Relaxed point defects in SrTa2N4 (Pnma)

Each is one defect in a periodic cell, named by the atoms that it adds and removes. Nearby atoms may have rearranged, and its site needn't be the most stable one. Unless it was free, the lattice is the bulk crystal's, which may come from another functional.

Ta in place of one N atom (N63Sr16Ta33, charge +7, atomic moments summing to 0.5 μB), loosely relaxed in r2SCAN+rVV10:
112
Lattice="-9.8513 -6.2679 0 9.8513 -6.2679 0 0 -6.2679 11.2655" pbc="T T T"
N -3.837 -8.607 0.204
N 6.014 -8.629 0.207
N -3.852 -5.486 0.172
N 6.021 -5.482 0.269
N -0.686 -8.632 0.841
N -0.687 -2.339 0.839
N -0.696 -11.753 0.86
N -0.754 -5.486 0.87
Ta 0.704 -10.183 1.12
Ta -9.147 -7.046 1.118
Ta -5.644 -8.632 1.163
Ta 4.205 -8.586 1.162
Ta 0.747 -7.065 1.178
Ta -5.679 -5.473 1.157
Ta 4.254 -5.475 1.19
Ta 0.748 -3.898 1.178
N 2.034 -11.755 1.612
N 2.033 -8.611 1.582
N 1.991 -5.486 1.637
N 2.033 -2.362 1.58
Sr -2.507 -10.167 1.736
Sr -2.51 -7.053 1.691
Sr 7.345 -7.071 1.735
Sr -2.512 -3.92 1.692
N -5.175 -10.166 2.479
N 4.683 -10.205 2.473
N 4.676 -7.071 2.48
N -5.17 -7.036 2.471
N -0.263 -13.283 3.245
N -0.264 -10.22 3.242
N -0.226 -7.067 3.169
N -0.227 -3.897 3.169
Sr 2.397 -10.067 3.697
Sr -7.46 -7.174 3.688
N -2.888 -11.753 3.9
Sr 2.422 -7.04 3.869
N -2.924 -5.487 3.941
Sr 2.424 -3.927 3.871
N -2.899 -8.598 3.972
N 6.953 -8.64 3.97
Ta 5.646 -10.128 4.344
Ta -4.208 -7.096 4.337
Ta -0.994 -11.75 4.36
Ta -4.264 -10.151 4.438
Ta 9.097 -8.651 4.376
Ta -0.744 -8.582 4.376
Ta 5.582 -7.069 4.433
Ta -0.811 -5.48 4.421
N -5.582 -8.607 4.82
N 4.27 -8.63 4.815
N 4.254 -5.484 4.791
N 3.926 -11.766 4.975
N 1.077 -8.663 5.442
N 1.128 -5.481 5.403
N 1.083 -14.815 5.455
N -1.065 -7.022 5.804
N -1.061 -3.939 5.8
N -1.177 -13.297 5.87
N -1.15 -10.217 5.869
Ta 2.438 -11.771 6.279
N 5.754 -10.211 6.386
N -4.072 -7.037 6.382
N -4.246 -13.313 6.457
N -4.239 -10.196 6.457
Ta -5.628 -11.762 6.791
Ta -9.088 -10.286 6.761
Ta 4.237 -8.535 6.848
Ta 0.751 -6.955 6.754
Ta 0.424 -13.618 6.89
Ta 0.461 -9.892 6.885
Ta -5.609 -8.715 6.853
Ta 4.869 -11.775 7.048
N -6.954 -10.164 7.237
N 2.95 -10.189 7.247
N 2.899 -7.071 7.233
N 3.014 -13.302 7.292
Sr -2.478 -14.929 7.39
Sr -2.462 -8.583 7.388
Sr -2.447 -11.751 7.458
Sr 7.704 -11.745 7.465
N 0.641 -11.762 7.607
N 0.107 -15.03 8.134
N 0.125 -8.486 8.128
N 0.287 -5.482 8.065
N -4.718 -11.755 8.79
N 5.142 -8.651 8.791
N -4.696 -8.593 8.794
N 5.236 -11.755 8.92
Sr -7.352 -11.752 9.521
Sr 2.473 -14.876 9.568
N -2.047 -13.324 9.628
Sr 2.531 -11.753 9.569
N -2.046 -10.18 9.629
Sr 2.474 -8.627 9.567
N -2.046 -16.464 9.682
N -2.044 -7.04 9.678
Ta -0.806 -14.876 10.117
Ta 5.691 -13.385 10.15
Ta -4.248 -13.299 10.073
Ta -4.242 -10.225 10.075
Ta -0.802 -8.636 10.118
Ta -0.743 -11.756 10.249
Ta 9.14 -11.754 10.169
Ta 5.684 -10.14 10.156
N 0.682 -16.471 10.432
N 0.654 -13.273 10.414
N 0.653 -10.233 10.414
N 0.682 -7.035 10.43
N -6.023 -13.326 11.052
N 3.846 -13.32 11.081
N -6.022 -10.183 11.054
N 3.843 -10.19 11.081

Ta in place of one N atom (N63Sr16Ta33, charge -1, atomic moments summing to 0.7 μB), loosely relaxed in r2SCAN+rVV10:
112
Lattice="-9.8513 -6.2679 0 9.8513 -6.2679 0 0 -6.2679 11.2655" pbc="T T T"
N -3.878 -8.58 0.21
N 5.977 -8.633 0.212
N 6.003 -5.461 0.211
N -3.936 -5.431 0.382
Ta -6.774 -5.486 0.695
N -0.726 -8.602 0.798
N -0.683 -5.474 0.825
N -0.721 -2.36 0.794
N -0.733 -11.749 0.853
Ta 0.735 -7.039 1.147
Ta 0.743 -3.941 1.141
Ta 0.55 -10.115 1.189
Ta -5.685 -8.565 1.191
Ta 4.154 -8.64 1.195
Ta -9.293 -7.133 1.205
Ta 4.197 -5.462 1.193
Sr -2.431 -7.085 1.649
N 2.033 -5.485 1.65
N 2.022 -8.649 1.659
Sr 7.265 -7.04 1.735
Sr -2.417 -3.85 1.699
N 2.025 -2.31 1.654
Sr -2.586 -10.174 1.76
Ta -5.019 -5.485 2.287
N -5.18 -10.228 2.472
N 4.675 -6.997 2.469
N 4.879 -9.759 2.69
N -4.944 -7.478 2.691
N -0.248 -13.311 3.168
N -0.253 -10.189 3.168
N -0.242 -7.059 3.161
N -0.231 -3.902 3.165
Sr 2.441 -10.145 3.928
Sr -7.401 -7.096 3.944
Sr 2.431 -7.049 3.876
N -2.857 -5.476 3.92
Sr 2.432 -3.915 3.877
N -2.891 -11.754 4.001
N -2.827 -8.699 4.047
N 7.021 -8.54 4.039
Ta -0.724 -8.613 4.444
Ta 9.131 -8.603 4.448
Ta -0.706 -5.473 4.38
Ta -0.72 -11.738 4.464
Ta -4.244 -10.197 4.486
Ta 5.79 -10.095 4.488
Ta -4.045 -7.124 4.487
Ta 5.613 -7.011 4.459
N 4.297 -11.754 4.638
N 4.214 -5.482 4.803
N -5.589 -8.662 4.87
N 4.248 -8.571 4.861
N 1.091 -11.748 5.403
N -8.777 -8.625 5.414
N 1.072 -8.606 5.41
N 1.065 -5.481 5.385
N -1.093 -13.308 5.847
N -1.096 -10.201 5.848
N 8.707 -10.186 5.824
N -1.147 -7.052 5.825
N -4.229 -13.283 6.477
N -4.23 -10.227 6.491
N 5.594 -10.187 6.501
N -4.249 -7.042 6.501
Ta 4.274 -11.774 6.694
Ta 0.702 -13.324 6.817
Ta -5.585 -11.778 6.792
Ta -9.195 -10.195 6.766
Ta 0.706 -10.204 6.812
Ta 4.16 -8.638 6.828
Ta 0.655 -7.064 6.767
Ta -5.689 -8.642 6.858
N 2.871 -13.31 7.2
N -6.992 -10.181 7.231
N 2.865 -10.189 7.209
N 2.862 -7.048 7.227
Sr -2.462 -14.871 7.372
Sr -2.421 -11.752 7.412
Sr 7.427 -11.752 7.417
Sr -2.467 -8.641 7.382
N 0.169 -5.484 8.024
N 0.196 -14.883 8.072
N 0.236 -11.754 8.078
N 0.198 -8.62 8.07
N -4.7 -11.751 8.844
N 5.108 -11.747 8.8
N -4.745 -8.619 8.804
N 5.125 -8.602 8.806
Sr -7.469 -11.75 9.216
Sr 2.45 -14.87 9.517
Sr 2.519 -11.758 9.476
Sr 2.453 -8.642 9.505
N -2.077 -16.429 9.616
N -2.046 -10.202 9.648
N -2.077 -7.078 9.623
N -2.059 -13.303 9.651
Ta -0.756 -14.91 10.044
Ta -0.75 -8.595 10.04
Ta -4.297 -13.398 10.072
Ta 5.564 -13.421 10.064
Ta -0.718 -11.751 10.092
Ta 9.117 -11.757 10.121
Ta 5.583 -10.273 10.089
Ta -4.255 -10.323 10.202
N 0.62 -16.48 10.402
N 0.689 -13.315 10.429
N 0.697 -10.192 10.427
N 0.623 -7.023 10.401
N -6.146 -13.37 10.927
N 3.802 -13.324 11.042
N 3.798 -10.191 11.037
N -6.162 -10.13 10.953

Ta in place of one Sr atom (N64Sr15Ta33, charge +3), loosely relaxed in r2SCAN+rVV10:
112
Lattice="-9.8513 -6.2679 0 9.8513 -6.2679 0 0 -6.2679 11.2655" pbc="T T T"
N -3.837 -8.599 0.208
N 6.012 -8.632 0.206
N -3.839 -5.483 0.197
N 6.011 -5.484 0.201
N -0.686 -11.753 0.772
N -0.682 -8.618 0.839
N -0.669 -5.485 0.843
N -0.681 -2.351 0.837
Ta 0.709 -10.196 1.107
Ta -5.631 -8.655 1.138
Ta 4.217 -8.564 1.138
Ta -9.145 -7.031 1.105
Ta -5.685 -5.476 1.109
Ta 0.762 -7.054 1.161
Ta 4.228 -5.476 1.208
Ta 0.762 -3.903 1.163
N 2.029 -11.753 1.62
N 2.041 -8.631 1.622
N 2.056 -5.485 1.65
N 2.041 -2.34 1.62
Sr -2.5 -10.189 1.703
Sr -2.481 -7.046 1.716
Sr 7.351 -7.05 1.706
Sr -2.481 -3.923 1.711
N 4.706 -10.213 2.436
N -5.144 -7.023 2.435
N -5.145 -10.176 2.466
N 4.705 -7.058 2.465
N -0.278 -13.326 3.208
N -0.278 -10.176 3.209
N -0.215 -7.089 3.189
N -0.212 -3.877 3.189
Sr 2.336 -10.186 3.865
Sr -7.519 -7.053 3.862
Sr 2.476 -7.089 3.892
Sr 2.477 -3.88 3.895
N -2.884 -11.751 4.004
N -2.921 -8.588 3.98
N 6.928 -8.647 3.976
N -2.893 -5.482 4.183
Ta 5.452 -10.06 4.283
Ta -4.407 -7.168 4.288
Ta -0.444 -5.483 4.335
Ta -0.738 -8.652 4.435
Ta 9.113 -8.581 4.436
Ta -0.723 -11.751 4.455
Ta -4.161 -10.206 4.475
Ta 5.687 -7.017 4.475
N 4.149 -11.755 4.799
N 4.272 -5.485 4.811
N -5.62 -8.595 4.855
N 4.233 -8.639 4.855
N 1.063 -11.752 5.418
N -8.811 -8.644 5.426
N 1.04 -8.59 5.427
N 1.176 -5.485 5.385
N -1.124 -13.335 5.872
N -1.123 -10.171 5.873
N -1.14 -6.92 5.909
N -1.14 -4.046 5.906
Ta -2.676 -5.485 6.104
N 5.762 -10.32 6.436
N -4.086 -6.913 6.437
N -4.221 -13.327 6.466
N -4.223 -10.178 6.466
Ta 0.665 -13.32 6.812
Ta -5.598 -11.759 6.818
Ta 4.148 -11.759 6.784
Ta 0.664 -10.187 6.815
Ta -9.133 -10.173 6.868
Ta -5.643 -8.655 6.905
Ta 4.216 -8.598 6.901
Ta 0.725 -7.067 6.864
N 2.928 -13.338 7.256
N -6.946 -10.168 7.268
N 2.93 -10.168 7.254
N 2.905 -7.074 7.267
Sr -2.405 -14.97 7.436
Sr -2.415 -11.752 7.419
Sr -2.407 -8.532 7.433
N 0.237 -14.903 8.08
N 0.244 -11.753 8.086
N 0.238 -8.603 8.08
N 0.302 -5.483 8.097
N -4.682 -11.753 8.8
N 5.095 -11.754 8.846
N -4.689 -8.604 8.783
N 5.167 -8.634 8.785
Sr 2.491 -14.877 9.546
Sr -7.358 -11.751 9.512
Sr 2.508 -11.751 9.533
Sr 2.494 -8.625 9.543
N -2.043 -16.429 9.69
N -2.028 -13.31 9.656
N -2.028 -10.191 9.657
N -2.043 -7.073 9.686
Ta 9.059 -11.756 9.975
Ta 5.652 -10.23 10.049
Ta -0.724 -14.885 10.123
Ta -4.203 -13.326 10.087
Ta 5.651 -13.294 10.05
Ta -0.719 -11.756 10.112
Ta -4.204 -10.196 10.086
Ta -0.723 -8.628 10.119
N 0.692 -16.435 10.415
N 0.705 -13.32 10.445
N 0.705 -10.182 10.445
N 0.692 -7.066 10.413
N -6.019 -13.314 11.038
N -6.019 -10.192 11.037
N 3.84 -13.327 11.068
N 3.842 -10.179 11.068

One Sr vacancy (N128Sr31Ta64, charge -2), relaxed in r2SCAN+rVV10:
223
Lattice="-9.8513 0 11.2655 -9.8513 0 -11.2655 -9.8513 -12.5358 0" pbc="T T T"
N -17.667 -8.615 -9.638
Sr -12.349 -3.921 -9.52
N -15.012 -7.053 -8.822
N -15.012 -3.924 -8.811
N -19.941 -10.187 -8.082
N -10.09 -0.784 -8.083
Sr -17.284 -10.191 -7.387
Sr -17.276 -7.047 -7.373
Sr -7.432 -0.783 -7.388
N -12.748 -5.491 -7.264
N -12.749 -2.357 -7.265
Ta -20.397 -11.755 -6.816
Ta -14.069 -10.198 -6.81
Ta -20.394 -8.628 -6.819
Ta -14.04 -7.069 -6.788
Ta -10.548 -5.491 -6.818
Ta -14.045 -3.927 -6.794
Ta -10.542 -2.345 -6.819
Ta -14.046 -0.786 -6.802
N -15.453 -11.754 -6.475
N -15.487 -8.617 -6.472
N -15.47 -5.493 -6.451
N -15.472 -2.358 -6.455
N -18.61 -11.754 -5.86
N -18.61 -8.613 -5.861
N -18.617 -5.48 -5.853
N -8.758 -2.359 -5.862
N -20.789 -10.184 -5.413
N -10.948 -7.072 -5.406
N -10.945 -3.926 -5.405
N -10.938 -0.788 -5.412
N -14.116 -10.174 -4.828
N -14.074 -7.078 -4.807
N -14.069 -3.928 -4.806
N -14.07 -0.788 -4.81
Ta -15.524 -8.637 -4.477
Ta -15.499 -5.497 -4.46
Ta -15.5 -2.361 -4.466
Ta -15.338 -11.76 -4.427
Ta -18.978 -10.185 -4.442
Ta -19.015 -7.038 -4.44
Ta -9.164 -3.934 -4.441
Ta -9.127 -0.788 -4.442
N -16.812 -10.186 -4.004
N -16.81 -7.044 -4
N -16.797 -3.92 -4.003
N -6.959 -3.928 -4
N -16.797 -0.789 -4.004
N -6.959 -0.785 -4.005
Sr -22.115 -11.753 -3.893
Sr -12.277 -8.871 -3.866
Sr -22.121 -8.605 -3.89
Sr -12.276 -5.55 -3.885
Sr -12.27 -2.366 -3.89
N -19.461 -11.755 -3.189
N -19.461 -8.619 -3.184
N -9.624 -8.632 -3.183
N -19.47 -5.482 -3.178
N -9.619 -5.491 -3.178
N -9.61 -2.354 -3.183
N -24.387 -11.754 -2.454
N -14.538 -2.355 -2.453
N -14.58 -11.754 -2.417
N -14.545 -8.632 -2.442
N -14.539 -5.494 -2.449
N -4.694 -2.339 -2.442
Sr -17.203 -11.754 -1.759
Sr -17.197 -2.356 -1.75
Sr -27.068 -11.754 -1.735
Sr -17.2 -8.623 -1.74
Sr -17.202 -5.489 -1.744
Sr -7.351 -5.483 -1.745
Sr -7.348 -2.349 -1.741
N -21.729 -10.186 -1.633
N -21.731 -7.052 -1.631
N -11.882 -7.047 -1.619
N -11.879 -3.919 -1.631
N -11.878 -0.786 -1.633
N -11.889 -10.158 -1.53
N -2.04 -0.816 -1.531
Ta -10.655 -11.759 -1.291
Ta -20.418 -11.758 -1.163
Ta -23.928 -10.189 -1.193
Ta -14.082 -10.207 -1.189
Ta -20.423 -8.626 -1.165
Ta -10.56 -8.62 -1.154
Ta -23.928 -7.052 -1.19
Ta -14.074 -7.077 -1.19
Ta -20.432 -5.491 -1.164
Ta -10.581 -5.49 -1.165
Ta -14.077 -3.933 -1.19
Ta -4.224 -3.91 -1.189
Ta -20.411 -2.36 -1.154
Ta -10.571 -2.354 -1.166
Ta -14.077 -0.796 -1.193
Ta -4.232 -0.782 -1.188
N -19.01 -10.184 -0.821
N -9.147 -10.161 -0.837
N -19.002 -7.055 -0.822
N -9.144 -7.042 -0.817
N -18.997 -3.927 -0.817
N -9.149 -3.916 -0.822
N -18.999 -0.808 -0.838
N -9.158 -0.786 -0.82
N -25.717 -10.186 -0.231
N -15.872 -10.187 -0.212
N -15.868 -7.056 -0.222
N -6.015 -7.049 -0.229
N -15.866 -3.926 -0.229
N -6.017 -3.919 -0.223
N -15.865 -0.789 -0.231
N -6.021 -0.788 -0.212
N -23.536 -11.753 0.214
N -13.696 -11.752 0.239
N -23.539 -8.615 0.216
N -13.691 -8.612 0.236
N -23.536 -5.483 0.223
N -13.684 -5.485 0.224
N -13.687 -2.353 0.217
N -3.84 -2.356 0.236
N -20.403 -11.755 0.823
N -10.535 -11.755 0.779
N -20.404 -8.615 0.823
N -10.541 -8.616 0.838
N -20.401 -5.489 0.826
N -10.549 -5.485 0.825
N -20.393 -2.358 0.838
N -10.552 -2.359 0.823
Ta -9.134 -10.201 1.134
Ta -18.986 -0.763 1.132
Ta -25.325 -11.749 1.174
Ta -15.482 -11.748 1.195
Ta -18.982 -10.181 1.19
Ta -25.331 -8.61 1.187
Ta -15.471 -8.615 1.192
Ta -9.118 -7.056 1.174
Ta -18.976 -7.046 1.171
Ta -15.469 -5.484 1.187
Ta -5.619 -5.478 1.187
Ta -18.969 -3.908 1.176
Ta -9.124 -3.919 1.17
Ta -15.479 -2.353 1.186
Ta -5.621 -2.346 1.193
Ta -9.131 -0.784 1.189
N -27.517 -11.754 1.615
N -17.681 -11.754 1.642
N -17.676 -8.618 1.637
N -17.672 -5.488 1.635
N -7.819 -5.484 1.636
N -17.667 -2.358 1.627
N -7.824 -2.355 1.637
Sr -22.204 -10.185 1.737
Sr -12.343 -10.191 1.727
Sr -22.206 -7.053 1.742
Sr -12.349 -7.051 1.746
Sr -12.354 -3.918 1.742
Sr -12.352 -0.786 1.736
Sr -2.493 -0.78 1.727
N -24.869 -10.187 2.438
N -15.011 -3.921 2.444
N -15.017 -0.787 2.439
N -15.015 -10.187 2.458
N -15.012 -7.05 2.454
N -5.164 -0.786 2.457
N -19.933 -10.182 3.166
N -19.933 -7.044 3.177
N -10.084 -7.047 3.186
N -19.935 -3.923 3.186
N -10.082 -3.927 3.177
N -10.082 -0.789 3.167
N -22.603 -11.754 3.941
Sr -17.284 -10.192 3.905
Sr -17.276 -7.054 3.899
Sr -17.276 -3.926 3.893
Sr -7.425 -3.92 3.899
Sr -7.433 -0.781 3.905
N -12.753 -11.754 3.998
N -22.603 -8.625 3.985
N -12.75 -8.615 4
N -12.747 -5.481 4.001
N -12.751 -2.348 3.984
Ta -20.397 -8.637 4.429
Ta -10.548 -5.482 4.447
Ta -10.545 -2.338 4.429
Ta -20.499 -11.756 4.525
Ta -14.046 -10.179 4.464
Ta -14.045 -7.037 4.472
Ta -14.039 -3.897 4.477
Ta -14.068 -0.766 4.453
N -15.472 -11.755 4.814
N -15.472 -8.615 4.81
N -15.47 -5.48 4.814
N -15.486 -2.356 4.793
N -18.609 -11.754 5.441
N -18.607 -8.619 5.411
N -18.618 -5.492 5.412
N -8.756 -2.353 5.411
N -20.773 -10.186 5.807
N -10.921 -0.787 5.807
N -10.945 -7.045 5.861
N -10.948 -3.899 5.86
N -14.114 -0.8 6.436
N -14.07 -10.184 6.455
N -14.069 -7.043 6.459
N -14.073 -3.894 6.458
Ta -15.499 -11.758 6.806
Ta -19.018 -10.214 6.812
Ta -15.5 -8.62 6.799
Ta -19.031 -7.08 6.819
Ta -15.499 -5.484 6.805
Ta -9.18 -3.895 6.819
Ta -15.524 -2.344 6.787
Ta -9.166 -0.762 6.812
N -16.797 -10.184 7.261
N -16.796 -7.052 7.262
Sr -12.276 -5.42 7.381
Sr -12.276 -2.101 7.4
N -19.444 -11.756 8.114
N -9.623 -2.341 8.083
N -14.537 -8.615 8.813
N -14.54 -5.476 8.816
Sr -17.197 -8.616 9.515
N -11.881 -3.924 9.647
